Relaxed crystal structures

K2SeO3 (P-3), relaxed in HSE06:
{"group": "P-3", "cell": {"a": 6.175, "c": 7.048}, "sites": [["K", "1a", 0, 0, 0], ["K", "1b", 0, 0, 0.5], ["K", "2d", "1/3", "2/3", 0.1419], ["Se", "2d", "1/3", "2/3", 0.666], ["O", "6g", 0.133, 0.3904, 0.7677]]}

K2PbO3 (Cmc21), relaxed in HSE06:
{"group": "Cmc2_1", "cell": {"a": 10.686, "b": 7.013, "c": 5.987}, "sites": [["K", "8b", 0.1622, 0.1359, 0], ["Pb", "4a", 0, 0.4023, 0.4652], ["O", "4a", 0, 0.1294, 0.3595], ["O", "8b", 0.1307, 0.4651, 0.7303]]}

Na2CO3 (P63/mmc), relaxed in HSE06:
{"group": "P6_3/mmc", "cell": {"a": 5.218, "c": 6.28}, "sites": [["Na", "2a", 0, 0, 0], ["Na", "2c", "1/3", "2/3", 0.25], ["C", "2d", "1/3", "2/3", 0.75], ["O", "6h", 0.8083, 0.6166, 0.25]]}
